Relaxed surfaces of BaAc2O4 (Pnma)

Miller indices refer to the conventional cell with roughly a = 10.9 Å, b = 3.8 Å, c = 13.0 Å. A slab's termination, or an adsorbate's site, needn't be the most stable one. Unless it was free, the lattice is the bulk crystal's, which may come from another functional.

A (001) slab (8 Ac, 4 Ba and 16 O atoms), relaxed in RPBE with the first 20 atoms held:
28
Lattice="3.8432 0 0 0 11.2451 0 0 0 28.0022" pbc="T T F"
O 2.882 5.989 6.92
O 0.961 2.362 7.504
Ba 2.882 8.302 7.735
Ac 0.961 4.833 7.835
Ac 2.882 1.027 8.049
O 0.961 10.465 8.299
O 0.961 7.172 9.283
O 2.882 4.199 9.688
O 2.882 0.806 10.497
Ac 2.882 6.464 10.969
Ac 0.961 10.34 10.95
Ba 0.961 2.888 11.302
O 2.882 8.837 11.797
O 0.961 5.594 12.226
O 0.961 11.217 13.276
O 2.882 3.215 13.706
Ba 0.961 8.511 14.2
Ac 2.882 0.841 14.533
Ac 0.961 4.717 14.552
O 2.882 6.429 15.006
O 2.882 9.848 15.746
O 0.961 1.543 16.241
O 0.961 4.836 17.211
Ac 2.882 6.634 17.449
Ac 0.961 10.458 17.645
Ba 2.882 2.672 17.774
O 0.961 7.988 17.954
O 2.882 0.349 18.574

A (001) slab with C added as an adsorbate (16 Ac, 8 Ba, 1 C and 32 O atoms, net moment 2 μB), relaxed in RPBE with the first 40 atoms held:
57
Lattice="7.6864 0 0 0 11.2451 0 0 0 28.0022" pbc="T T F"
O 2.882 5.989 6.92
O 6.726 5.989 6.92
O 0.961 2.362 7.504
O 4.804 2.362 7.504
Ba 2.882 8.302 7.735
Ba 6.726 8.302 7.735
Ac 0.961 4.833 7.835
Ac 4.804 4.833 7.835
Ac 2.882 1.027 8.049
Ac 6.726 1.027 8.049
O 0.961 10.465 8.299
O 4.804 10.465 8.299
O 0.961 7.172 9.283
O 4.804 7.172 9.283
O 2.882 4.199 9.688
O 6.726 4.199 9.688
O 2.882 0.806 10.497
O 6.726 0.806 10.497
Ac 2.882 6.464 10.969
Ac 6.726 6.464 10.969
Ac 0.961 10.34 10.95
Ac 4.804 10.34 10.95
Ba 0.961 2.888 11.302
Ba 4.804 2.888 11.302
O 2.882 8.837 11.797
O 6.726 8.837 11.797
O 0.961 5.594 12.226
O 4.804 5.594 12.226
O 0.961 11.217 13.276
O 4.804 11.217 13.276
O 2.882 3.215 13.706
O 6.726 3.215 13.706
Ba 0.961 8.511 14.2
Ba 4.804 8.511 14.2
Ac 2.882 0.841 14.533
Ac 6.726 0.841 14.533
Ac 0.961 4.717 14.552
Ac 4.804 4.717 14.552
O 2.882 6.429 15.006
O 6.726 6.429 15.006
O 2.852 9.852 15.73
O 6.756 9.852 15.73
O 0.961 1.499 16.265
O 4.804 1.522 16.297
O 4.804 4.658 17.185
O 0.961 4.898 17.169
Ac 2.834 6.657 17.503
Ac 6.774 6.657 17.503
Ac 0.961 10.432 17.622
Ac 4.804 10.446 17.622
O 4.804 7.981 17.745
Ba 2.843 2.572 17.916
Ba 6.765 2.572 17.916
O 0.961 7.987 18.031
C 4.804 4.714 18.529
O 2.875 0.259 18.614
O 6.733 0.259 18.614

A (001) slab with C added as an adsorbate (16 Ac, 8 Ba, 1 C and 32 O atoms, net moment 2 μB), relaxed in RPBE with the first 40 atoms held:
57
Lattice="7.6864 0 0 0 11.2451 0 0 0 28.0022" pbc="T T F"
O 2.882 5.989 6.92
O 6.726 5.989 6.92
O 0.961 2.362 7.504
O 4.804 2.362 7.504
Ba 2.882 8.302 7.735
Ba 6.726 8.302 7.735
Ac 0.961 4.833 7.835
Ac 4.804 4.833 7.835
Ac 2.882 1.027 8.049
Ac 6.726 1.027 8.049
O 0.961 10.465 8.299
O 4.804 10.465 8.299
O 0.961 7.172 9.283
O 4.804 7.172 9.283
O 2.882 4.199 9.688
O 6.726 4.199 9.688
O 2.882 0.806 10.497
O 6.726 0.806 10.497
Ac 2.882 6.464 10.969
Ac 6.726 6.464 10.969
Ac 0.961 10.34 10.95
Ac 4.804 10.34 10.95
Ba 0.961 2.888 11.302
Ba 4.804 2.888 11.302
O 2.882 8.837 11.797
O 6.726 8.837 11.797
O 0.961 5.594 12.226
O 4.804 5.594 12.226
O 0.961 11.217 13.276
O 4.804 11.217 13.276
O 2.882 3.215 13.706
O 6.726 3.215 13.706
Ba 0.961 8.511 14.2
Ba 4.804 8.511 14.2
Ac 2.882 0.841 14.533
Ac 6.726 0.841 14.533
Ac 0.961 4.717 14.552
Ac 4.804 4.717 14.552
O 2.882 6.429 15.006
O 6.726 6.429 15.006
O 2.844 9.861 15.781
O 6.764 9.861 15.781
O 4.804 1.579 16.243
O 0.96 1.517 16.276
O 0.961 4.796 17.073
O 4.804 4.911 17.257
Ac 2.906 6.571 17.496
Ac 6.702 6.572 17.495
Ac 0.96 10.552 17.642
Ac 4.803 10.462 17.654
Ba 2.881 2.695 17.801
Ba 6.725 2.695 17.801
O 4.804 7.97 17.838
O 2.891 0.382 18.558
O 6.715 0.383 18.557
O 0.961 8.173 18.642
C 0.961 7.094 19.416

A (001) slab with C added as an adsorbate (16 Ac, 8 Ba, 1 C and 32 O atoms, net moment 2 μB), relaxed in RPBE with the first 40 atoms held:
57
Lattice="7.6864 0 0 0 11.2451 0 0 0 28.0022" pbc="T T F"
O 2.882 5.989 6.92
O 6.726 5.989 6.92
O 0.961 2.362 7.504
O 4.804 2.362 7.504
Ba 2.882 8.302 7.735
Ba 6.726 8.302 7.735
Ac 0.961 4.833 7.835
Ac 4.804 4.833 7.835
Ac 2.882 1.027 8.049
Ac 6.726 1.027 8.049
O 0.961 10.465 8.299
O 4.804 10.465 8.299
O 0.961 7.172 9.283
O 4.804 7.172 9.283
O 2.882 4.199 9.688
O 6.726 4.199 9.688
O 2.882 0.806 10.497
O 6.726 0.806 10.497
Ac 2.882 6.464 10.969
Ac 6.726 6.464 10.969
Ac 0.961 10.34 10.95
Ac 4.804 10.34 10.95
Ba 0.961 2.888 11.302
Ba 4.804 2.888 11.302
O 2.882 8.837 11.797
O 6.726 8.837 11.797
O 0.961 5.594 12.226
O 4.804 5.594 12.226
O 0.961 11.217 13.276
O 4.804 11.217 13.276
O 2.882 3.215 13.706
O 6.726 3.215 13.706
Ba 0.961 8.511 14.2
Ba 4.804 8.511 14.2
Ac 2.882 0.841 14.533
Ac 6.726 0.841 14.533
Ac 0.961 4.717 14.552
Ac 4.804 4.717 14.552
O 2.882 6.429 15.006
O 6.726 6.429 15.006
O 2.93 9.927 15.75
O 6.678 9.927 15.75
O 4.804 1.587 16.24
O 0.961 1.545 16.299
O 0.961 4.809 17.168
O 4.804 4.812 17.235
O 0.961 8.08 17.425
Ac 2.937 6.499 17.478
Ac 6.671 6.499 17.478
Ac 4.804 10.433 17.609
Ac 0.96 10.631 17.698
Ba 2.908 2.678 17.793
Ba 6.699 2.678 17.792
O 4.804 7.927 17.792
O 2.919 0.399 18.586
O 6.689 0.399 18.586
C 0.961 7.943 18.793
